Relaxed surfaces of YNaSr2Ru4Si4 (P4/mmm)

Miller indices refer to the conventional cell with roughly a = 4.2 Å, c = 14.8 Å. A slab's termination, or an adsorbate's site, needn't be the most stable one. Unless it was free, the lattice is the bulk crystal's, which may come from another functional.

A (001) slab (1 Na, 4 Ru, 4 Si, 2 Sr and 1 Y atoms), relaxed in r2SCAN with the first 5 atoms held:
12
Lattice="4.2185 0 0 0 4.2185 0 0 0 27.645" pbc="T T F"
Y 0 0 12.528
Si 2.109 2.109 13.781
Ru 2.109 0 14.867
Ru 0 2.109 14.867
Si 0 0 15.934
Sr 2.109 2.109 7.735
Si 0 0 9.097
Ru 2.109 0 10.182
Ru 0 2.109 10.182
Si 2.109 2.109 11.263
Sr 2.109 2.109 17.381
Na 0 0 20.235

A (113) slab (5 Na, 20 Ru, 20 Si, 10 Sr and 5 Y atoms), relaxed in r2SCAN with the first 23 atoms held:
60
Lattice="5.9658 0 0 2.9829 17.3237 0 0 0 28.1106" pbc="T T F"
Si 2.983 1.375 12.013
Si 5.966 13.17 12.161
Sr 5.966 2.593 12.748
Ru 4.474 17.015 12.739
Ru 7.457 17.015 12.739
Y 2.983 14.242 12.808
Sr 2.983 8.567 12.868
Ru 4.474 11.469 12.877
Ru 7.457 11.469 12.877
Si 5.966 15.314 13.455
Si 5.966 9.785 13.603
Na 2.983 4.81 14.085
Si 2.983 17.158 14.568
Si 2.983 11.629 14.715
Sr 2.983 1.052 15.302
Ru 4.474 15.474 15.294
Ru 7.457 15.474 15.294
Sr 5.966 7.026 15.422
Ru 4.474 9.928 15.431
Ru 7.457 9.928 15.431
Y 5.966 12.701 15.362
Si 2.983 13.774 16.009
Si 2.983 8.244 16.157
Sr 2.983 12.823 7.365
Y 5.966 0.254 7.672
Si 2.983 0.024 8.317
Ru 4.568 15.376 8.252
Ru 7.364 15.376 8.252
Si 5.966 13.442 8.403
Na 2.983 7.92 8.987
Si 5.966 2.694 9.518
Si 2.983 14.744 9.84
Sr 2.983 3.816 9.885
Ru 1.526 1.005 10.03
Ru 4.44 1.005 10.03
Sr 5.966 10.249 10.224
Ru 4.492 13.016 10.267
Ru 7.44 13.016 10.267
Y 5.966 15.631 10.644
Na 5.966 6.201 11.027
Si 2.983 11.337 11.023
Si 2.983 16.8 10.974
Na 5.966 3.409 17.149
Si 5.966 10.158 17.205
Si 5.966 15.601 17.151
Y 2.983 11.323 17.525
Ru 4.444 13.932 17.922
Ru 7.487 13.932 17.922
Sr 2.983 16.697 17.95
Ru 1.516 8.638 18.109
Ru 4.45 8.638 18.109
Si 5.966 12.231 18.244
Sr 2.983 5.891 18.418
Si 5.966 7.018 18.704
Na 2.983 1.722 19.169
Si 2.983 9.524 19.775
Ru 4.462 11.472 19.821
Ru 7.47 11.472 19.821
Si 2.983 13.303 19.777
Sr 5.966 14.05 20.781

A (113) slab (7 Na, 28 Ru, 28 Si, 14 Sr and 7 Y atoms), relaxed in r2SCAN with the first 23 atoms held:
84
Lattice="5.9658 0 0 2.9829 17.3237 0 0 0 33.2189" pbc="T T F"
Si 2.983 17.158 14.568
Si 2.983 11.629 14.715
Sr 2.983 1.052 15.302
Ru 4.474 15.474 15.294
Ru 7.457 15.474 15.294
Sr 5.966 7.026 15.422
Ru 4.474 9.928 15.431
Ru 7.457 9.928 15.431
Y 5.966 12.701 15.362
Si 2.983 13.774 16.009
Si 2.983 8.244 16.157
Na 5.966 3.269 16.639
Si 5.966 15.617 17.122
Si 5.966 10.088 17.27
Ru 4.474 13.933 17.848
Ru 7.457 13.933 17.848
Y 2.983 11.16 17.917
Sr 2.983 16.835 17.857
Sr 2.983 5.485 17.977
Ru 1.491 8.387 17.985
Ru 4.474 8.387 17.985
Si 5.966 12.233 18.563
Si 5.966 6.703 18.711
Sr 2.983 12.699 7.4
Y 5.966 0.076 7.526
Ru 4.564 15.261 8.24
Ru 7.368 15.261 8.24
Si 5.966 17.194 8.234
Si 5.966 13.345 8.412
Na 2.983 7.855 8.96
Si 5.966 2.533 9.297
Sr 2.983 3.652 9.561
Ru 1.508 0.854 9.905
Ru 4.458 0.854 9.905
Si 2.983 14.699 9.862
Sr 5.966 10.186 10.206
Ru 4.49 12.956 10.269
Ru 7.442 12.956 10.269
Y 5.966 15.566 10.665
Na 5.966 6.104 10.861
Si 2.983 11.261 10.984
Si 2.983 16.737 11.039
Si 2.983 1.322 11.776
Si 5.966 13.063 12.154
Sr 5.966 2.521 12.503
Sr 2.983 8.498 12.841
Ru 4.457 11.406 12.843
Ru 7.475 11.406 12.843
Y 2.983 14.173 12.843
Ru 4.499 17.044 12.778
Ru 7.433 17.044 12.778
Si 5.966 15.296 13.517
Si 5.966 9.757 13.602
Na 2.983 4.698 13.738
Na 2.983 1.889 19.683
Si 2.983 14.109 19.677
Si 2.983 8.573 19.761
Y 5.966 9.702 20.406
Ru 4.497 12.466 20.443
Ru 7.435 12.466 20.443
Sr 5.966 15.37 20.432
Ru 1.521 6.817 20.49
Ru 4.445 6.817 20.49
Sr 5.966 4.041 20.86
Si 2.983 10.814 21.118
Si 2.983 5.217 21.538
Si 5.966 7.161 22.211
Si 5.966 12.619 22.309
Na 5.966 0.406 22.394
Y 2.983 8.333 22.615
Ru 4.448 10.924 23.017
Ru 7.484 10.924 23.017
Sr 2.983 13.691 23.079
Si 5.966 9.204 23.32
Ru 1.497 5.761 23.368
Ru 4.469 5.761 23.368
Sr 2.983 3.062 23.946
Si 5.966 4.204 24.133
Na 5.966 16.071 24.284
Si 2.983 10.362 24.872
Si 2.983 6.665 24.994
Ru 1.487 8.557 24.963
Ru 4.478 8.557 24.963
Sr 5.966 11.176 25.822

A (101) slab (3 Na, 12 Ru, 12 Si, 6 Sr and 3 Y atoms), relaxed in r2SCAN with the first 15 atoms held:
36
Lattice="4.2185 0 0 0 15.4216 0 0 0 27.7964" pbc="T T F"
Si 0 9.838 11.758
Sr 2.109 2.913 11.981
Ru 2.109 10.864 12.049
Y 0 13.114 12.689
Ru 2.109 15.363 13.329
Sr 2.109 7.893 13.397
Si 0 0.968 13.621
Ru 0 10.287 14.078
Si 2.109 11.332 14.375
Na 0 4.826 14.718
Si 2.109 13.741 15.061
Ru 0 14.787 15.358
Si 0 8.684 15.815
Sr 2.109 1.759 16.039
Ru 2.109 9.71 16.107
Si 0 11.221 7.703
Ru 2.109 12.117 8.072
Y 0 14.273 8.805
Sr 2.109 9.163 9.21
Ru 2.109 1.095 9.345
Si 0 2.072 9.535
Na 0 5.209 9.476
Ru 0 11.478 10.036
Si 2.109 12.519 10.382
Si 2.109 14.893 11.04
Ru 0 0.529 11.315
Y 0 11.947 16.724
Ru 2.109 14.22 17.361
Sr 2.109 6.94 17.725
Si 0 15.235 17.688
Ru 0 9.218 18.066
Si 2.109 10.202 18.428
Na 0 3.443 18.942
Si 2.109 12.533 19.058
Ru 0 13.561 19.293
Sr 2.109 0.094 20.242

A (111) slab (8 Na, 32 Ru, 32 Si, 16 Sr and 8 Y atoms), relaxed in r2SCAN with the first 38 atoms held:
96
Lattice="5.9658 0 0 0 30.2607 0 0 0 27.0975" pbc="T T F"
Sr 0 4.145 11.576
Ru 1.491 11.955 11.625
Ru 4.474 11.955 11.625
Sr 2.983 19.276 11.576
Ru 1.491 27.085 11.625
Ru 4.474 27.085 11.625
Na 2.983 6.683 12.087
Na 0 21.813 12.087
Ru 1.491 1.411 12.548
Ru 4.474 1.411 12.548
Ru 1.491 16.541 12.548
Ru 4.474 16.541 12.548
Sr 0 9.221 12.597
Sr 2.983 24.351 12.597
Si 2.983 10.615 12.877
Si 0 25.745 12.877
Si 0 12.726 13.302
Si 2.983 27.857 13.302
Y 2.983 13.954 13.549
Y 0 29.085 13.549
Si 2.983 0.052 13.796
Si 0 15.182 13.796
Si 0 2.163 14.22
Si 2.983 17.293 14.22
Sr 2.983 3.557 14.501
Ru 1.491 11.367 14.55
Ru 4.474 11.367 14.55
Sr 0 18.688 14.501
Ru 1.491 26.497 14.55
Ru 4.474 26.497 14.55
Na 0 6.095 15.011
Na 2.983 21.225 15.011
Ru 1.491 0.823 15.472
Ru 4.474 0.823 15.472
Sr 2.983 8.633 15.521
Ru 1.491 15.953 15.472
Ru 4.474 15.953 15.472
Sr 0 23.763 15.521
Y 0 0.07 7.552
Si 2.983 0.099 8.23
Si 0 15.281 8.269
Sr 0 19.177 8.269
Si 0 3.031 8.416
Sr 2.983 4.204 8.377
Si 2.983 17.993 8.363
Ru 1.484 13.461 8.928
Ru 4.482 13.461 8.928
Ru 1.586 28.507 8.893
Ru 4.38 28.507 8.893
Na 0 7.128 9
Na 2.983 22.343 9.021
Sr 0 25.678 9.081
Sr 2.983 10.537 9.164
Ru 1.514 1.628 9.491
Ru 4.452 1.628 9.491
Ru 1.475 16.709 9.51
Ru 4.49 16.709 9.51
Si 0 11.803 9.679
Si 2.983 26.77 9.746
Si 0 28.544 10.585
Si 2.983 13.424 10.662
Si 0 0.584 10.974
Y 0 14.491 11.024
Si 2.983 15.705 10.984
Y 2.983 29.639 11.028
Si 2.983 2.636 11.137
Si 0 17.759 11.104
Si 0 10.142 15.96
Si 2.983 25.28 15.994
Si 2.983 12.194 16.123
Y 0 13.4 16.07
Si 0 27.334 16.113
Y 2.983 28.547 16.073
Si 0 29.614 16.435
Si 2.983 14.495 16.512
Si 2.983 0.975 17.419
Si 0 16.269 17.351
Ru 1.469 11.15 17.606
Ru 4.497 11.15 17.606
Ru 1.507 26.329 17.588
Ru 4.458 26.329 17.588
Sr 0 2.241 17.933
Sr 2.983 17.361 18.016
Na 2.983 5.65 18.097
Na 0 20.696 18.076
Ru 1.397 14.532 18.205
Ru 4.569 14.532 18.205
Ru 1.499 29.577 18.169
Ru 4.467 29.577 18.169
Sr 0 8.574 18.72
Si 2.983 9.747 18.681
Si 0 25.046 18.734
Sr 2.983 23.862 18.829
Si 2.983 27.758 18.829
Si 0 12.679 18.867
Y 2.983 12.708 19.546

A (214) slab (7 Na, 28 Ru, 28 Si, 14 Sr and 7 Y atoms), relaxed in r2SCAN with the first 32 atoms held:
84
Lattice="9.4328 0 0 3.7731 16.6426 0 0 0 27.61" pbc="T T F"
Ru 7.546 2.62 11.503
Si 8.49 6.677 11.556
Sr 4.716 10.719 11.616
Ru 6.603 8.073 11.904
Ru 0.943 3.048 12.343
Sr 2.83 0.401 12.631
Si 8.49 4.444 12.691
Ru 9.433 8.5 12.744
Si 5.66 2.097 12.827
Y 1.887 5.988 12.964
Na 3.773 14.309 12.964
Si 7.546 9.879 13.101
Ru 3.773 3.476 13.184
Si 4.716 7.532 13.237
Sr 10.376 11.575 13.297
Ru 2.83 8.928 13.585
Ru 6.603 3.903 14.025
Sr 8.49 1.257 14.313
Si 4.716 5.299 14.373
Ru 5.66 9.356 14.426
Si 1.887 2.952 14.509
Y 7.546 6.843 14.646
Na 9.433 15.165 14.646
Si 3.773 10.735 14.783
Ru 9.433 4.331 14.866
Si 10.376 8.387 14.919
Sr 6.603 12.43 14.979
Ru 8.49 9.784 15.267
Ru 2.83 4.759 15.706
Sr 4.716 2.112 15.994
Si 10.376 6.155 16.054
Ru 11.319 10.211 16.107
Ru 2.025 5.972 7.836
Si 9.451 7.085 8.074
Sr 2.869 8.771 8.115
Y 3.716 3.523 8.316
Si 6.479 4.972 8.328
Ru 4.678 6.333 8.656
Sr 4.759 15.518 9.015
Ru 8.747 1.568 9.127
Si 6.702 2.787 9.32
Ru 7.544 6.758 9.347
Si 3.654 0.475 9.51
Y 9.473 4.358 9.594
Na 11.349 12.571 9.645
Si 5.668 8.181 9.719
Ru 1.82 1.83 9.824
Sr 8.461 9.798 9.892
Si 2.838 5.827 9.994
Ru 10.372 7.215 10.233
Sr 10.418 16.351 10.462
Ru 4.746 2.211 10.611
Na 7.631 13.64 11.036
Si 2.823 3.602 11.065
Ru 3.785 7.685 11.07
Si 9.431 1.166 11.255
Y 5.668 5.178 11.344
Si 11.314 9.035 11.415
Si 7.546 3.797 16.197
Y 3.769 7.66 16.279
Si 9.431 11.682 16.358
Ru 5.654 5.147 16.523
Si 6.593 9.254 16.592
Na 5.584 15.848 16.794
Ru 4.703 10.643 16.974
Sr 12.23 13.131 17.09
Ru 8.488 5.623 17.356
Si 6.593 7.029 17.577
Sr 0.94 3.067 17.724
Ru 7.617 11.048 17.727
Si 3.78 4.675 17.911
Y 9.419 8.517 17.984
Na 7.437 0.339 18.133
Si 5.777 12.373 18.055
Ru 1.874 6.098 18.256
Si 2.774 10.075 18.262
Ru 10.16 11.272 18.494
Sr 8.479 13.93 18.606
Ru 4.743 6.535 18.906
Si 2.959 7.899 19.249
Si 9.389 5.773 19.516
Na 3.829 1.265 19.597
Sr 6.563 4.243 19.559
Ru 7.533 7.09 19.666

A (102) slab (3 Na, 12 Ru, 12 Si, 6 Sr and 3 Y atoms), relaxed in r2SCAN with the first 14 atoms held:
36
Lattice="4.2185 0 0 0 17.0649 0 0 0 28.6382" pbc="T T F"
Ru 0 13.884 12.374
Sr 2.109 5.568 12.497
Na 0 2.276 13.051
Y 0 10.808 13.051
Sr 2.109 16.048 13.604
Ru 0 7.732 13.728
Ru 2.109 12.841 14.207
Si 2.109 8.677 14.265
Si 0 13.769 14.735
Si 0 5.762 15.034
Si 2.109 10.854 15.503
Ru 2.109 6.689 15.561
Ru 0 11.798 16.041
Sr 2.109 3.483 16.164
Si 0 10.173 7.744
Ru 2.109 10.952 8.342
Sr 2.109 7.912 8.751
Y 0 12.853 9.546
Ru 0 9.835 10.084
Ru 2.109 14.885 10.593
Si 2.109 10.754 10.681
Si 0 15.796 11.022
Si 0 7.803 11.347
Ru 2.109 8.732 11.885
Si 2.109 12.913 11.871
Y 0 8.682 16.702
Na 0 0.135 16.956
Ru 0 5.67 17.324
Sr 2.109 13.909 17.285
Ru 2.109 10.721 17.846
Si 2.109 6.531 17.924
Si 0 11.62 18.399
Si 2.109 8.676 19.103
Ru 0 9.621 19.567
Na 0 15.086 20.468
Sr 2.109 11.364 20.929

A (103) slab (4 Na, 16 Ru, 16 Si, 8 Sr and 4 Y atoms), relaxed in r2SCAN with the first 29 atoms held:
48
Lattice="4.2185 0 0 0 19.4985 0 0 0 31.9766" pbc="T T F"
Y 0 8.546 12.438
Ru 0 11.695 12.352
Ru 0 5.398 12.525
Si 2.109 6.225 13.23
Si 0 3.217 13.437
Ru 2.109 10.326 13.957
Sr 2.109 13.589 13.968
Na 0 16.927 14.043
Sr 2.109 0.766 14.118
Ru 2.109 4.029 14.129
Si 0 11.137 14.649
Si 2.109 8.13 14.856
Y 0 5.808 15.648
Ru 0 8.957 15.561
Ru 0 2.66 15.734
Si 2.109 3.487 16.439
Si 0 0.479 16.646
Ru 2.109 7.588 17.166
Sr 2.109 10.851 17.177
Ru 2.109 1.291 17.339
Na 0 14.189 17.252
Sr 2.109 17.527 17.328
Si 0 8.399 17.858
Si 2.109 5.392 18.065
Ru 0 6.219 18.77
Y 0 3.07 18.857
Ru 0 19.421 18.943
Si 2.109 0.749 19.649
Si 0 17.24 19.855
Sr 2.109 6.895 7.804
Ru 0 8.193 9.47
Si 2.109 9.056 10.104
Si 0 5.994 10.212
Sr 2.109 3.588 10.946
Ru 2.109 6.783 10.942
Si 2.109 10.922 11.664
Ru 2.109 4.888 20.389
Sr 2.109 8.158 20.416
Ru 2.109 18.051 20.472
Na 0 11.888 20.618
Si 0 5.702 21.073
Si 2.109 2.682 21.206
Y 0 0.437 21.905
Ru 0 3.482 21.958
Ru 2.109 2.086 23.478
Sr 2.109 5.25 23.643
Na 0 8.979 23.728
Si 0 2.756 24.184

A (103) slab (6 Na, 24 Ru, 24 Si, 12 Sr and 6 Y atoms), relaxed in r2SCAN with the first 29 atoms held:
72
Lattice="4.2185 0 0 0 19.4985 0 0 0 38.395" pbc="T T F"
Y 0 5.808 15.648
Ru 0 8.957 15.561
Ru 0 2.66 15.734
Si 2.109 3.487 16.439
Si 0 0.479 16.646
Ru 2.109 7.588 17.166
Sr 2.109 10.851 17.177
Ru 2.109 1.291 17.339
Na 0 14.189 17.252
Sr 2.109 17.527 17.328
Si 0 8.399 17.858
Si 2.109 5.392 18.065
Ru 0 6.219 18.77
Y 0 3.07 18.857
Ru 0 19.421 18.943
Si 2.109 0.749 19.649
Si 0 17.24 19.855
Ru 2.109 4.85 20.375
Sr 2.109 8.113 20.386
Na 0 11.451 20.461
Sr 2.109 14.789 20.537
Ru 2.109 18.052 20.548
Si 0 5.661 21.067
Si 2.109 2.654 21.274
Ru 0 3.481 21.98
Y 0 0.332 22.066
Ru 0 16.683 22.152
Si 2.109 17.509 22.858
Si 0 14.502 23.065
Sr 2.109 6.854 7.806
Ru 0 8.176 9.458
Si 2.109 9.02 10.108
Si 0 5.98 10.203
Sr 2.109 3.582 10.935
Ru 2.109 6.77 10.945
Si 2.109 10.836 11.674
Ru 0 11.583 12.397
Ru 0 5.397 12.505
Y 0 8.556 12.482
Si 2.109 6.212 13.241
Si 0 3.207 13.429
Sr 2.109 13.488 13.64
Ru 2.109 10.312 13.993
Na 0 16.907 14.007
Sr 2.109 0.787 14.131
Ru 2.109 4.024 14.127
Si 0 11.146 14.667
Si 2.109 8.114 14.869
Ru 2.109 2.126 23.59
Sr 2.109 5.414 23.627
Ru 2.109 15.305 23.729
Sr 2.109 12.016 23.836
Si 0 2.928 24.272
Si 2.109 19.43 24.489
Na 0 8.949 25.073
Ru 0 0.761 25.198
Y 0 17.121 25.262
Ru 0 13.964 25.352
Si 2.109 14.826 26.02
Si 0 11.832 26.368
Sr 2.109 2.667 26.832
Ru 2.109 18.933 26.814
Ru 2.109 12.657 26.935
Na 0 6.096 27.289
Si 0 0.24 27.504
Si 2.109 16.724 27.607
Y 0 14.468 28.322
Ru 0 17.513 28.368
Ru 2.109 16.102 29.873
Sr 2.109 19.255 30.067
Na 0 3.444 30.155
Si 0 16.765 30.588

A (100) slab (3 Na, 12 Ru, 12 Si, 6 Sr and 3 Y atoms), relaxed in r2SCAN with the first 12 atoms held:
36
Lattice="4.2185 0 0 0 14.8334 0 0 0 25.9462" pbc="T T F"
Y 0 0 11.918
Ru 2.109 2.339 11.918
Si 0 3.406 11.918
Na 0 7.417 11.918
Si 0 11.427 11.918
Ru 2.109 12.494 11.918
Si 2.109 1.252 14.028
Ru 0 2.339 14.028
Sr 2.109 4.828 14.028
Sr 2.109 10.005 14.028
Ru 0 12.494 14.028
Si 2.109 13.581 14.028
Na 0 7.417 7.356
Si 0 3.273 7.652
Si 0 11.561 7.652
Ru 2.109 2.279 7.752
Ru 2.109 12.555 7.752
Y 0 0 7.87
Sr 2.109 4.801 9.672
Sr 2.109 10.032 9.672
Ru 0 2.328 9.815
Ru 0 12.505 9.815
Si 2.109 1.233 9.851
Si 2.109 13.601 9.851
Y 0 0 16.122
Ru 2.109 2.351 16.11
Si 0 3.417 16.141
Si 0 11.416 16.141
Ru 2.109 12.483 16.11
Na 0 7.417 16.431
Ru 0 2.26 18.147
Ru 0 12.574 18.147
Si 2.109 1.212 18.206
Si 2.109 13.621 18.206
Sr 2.109 4.477 18.487
Sr 2.109 10.356 18.487

A (212) slab (6 Na, 24 Ru, 24 Si, 12 Sr and 6 Y atoms), relaxed in r2SCAN with the first 26 atoms held:
72
Lattice="9.4328 0 0 1.8866 15.3058 0 0 0 26.221" pbc="T T F"
Si 9.433 13.4 11.208
Si 3.773 5.161 11.357
Si 0.943 0.414 11.591
Ru 8.49 4.127 11.62
Sr 6.603 6.772 11.92
Ru 7.546 14.667 11.859
Y 3.773 1.86 12.196
Na 9.433 9.513 12.196
Ru 1.887 4.36 12.534
Sr 2.83 12.254 12.472
Si 6.603 3.307 12.802
Ru 10.376 14.899 12.773
Si 5.66 13.865 13.036
Si 9.433 5.626 13.185
Si 6.603 0.879 13.419
Ru 4.716 4.592 13.448
Sr 2.83 7.237 13.749
Ru 3.773 15.132 13.687
Y 9.433 2.325 14.025
Na 5.66 9.978 14.025
Sr 8.49 12.719 14.301
Ru 7.546 4.825 14.362
Ru 4.716 0.059 14.601
Si 2.83 3.772 14.63
Si 1.887 14.33 14.864
Si 5.66 6.091 15.013
Si 1.729 3.869 7.749
Sr 4.842 4.979 7.824
Si 8.405 0.569 8.21
Ru 6.743 2.336 8.329
Ru 5.673 13.939 8.283
Na 7.507 8.454 8.393
Sr 10.242 12.042 8.385
Y 2.096 0.783 8.602
Ru 9.467 2.902 8.914
Ru 8.585 14.446 9.149
Si 3.739 13.104 9.233
Si 4.657 2.288 9.319
Si 7.603 4.29 9.363
Ru 2.804 3.624 9.775
Si 4.662 0.006 9.873
Ru 1.881 14.423 9.9
Sr 0.893 6.124 9.959
Na 3.741 9.114 10.05
Sr 6.628 11.945 10.316
Y 7.491 1.442 10.75
Ru 5.667 3.9 10.699
Ru 4.675 14.381 10.979
Si 0.968 2.791 11.057
Si 2.805 1.395 15.164
Ru 0.985 5.111 15.242
Ru 7.539 0.286 15.522
Y 5.715 2.743 15.471
Sr 8.464 7.546 15.905
Na 1.919 10.378 16.171
Si 8.544 4.18 16.348
Ru 3.779 5.068 16.321
Sr 4.767 13.368 16.262
Ru 0.969 0.562 16.445
Si 8.549 1.898 16.902
Si 7.49 15.202 16.858
Si 1.921 6.388 16.988
Ru 6.508 5.046 17.072
Ru 3.739 1.284 17.307
Y 1.677 3.402 17.619
Sr 4.85 7.45 17.835
Na 7.586 11.038 17.828
Ru 6.463 1.849 17.892
Ru 9.419 5.553 17.938
Si 4.801 3.616 18.011
Sr 10.251 14.512 18.397
Si 2.044 0.316 18.472
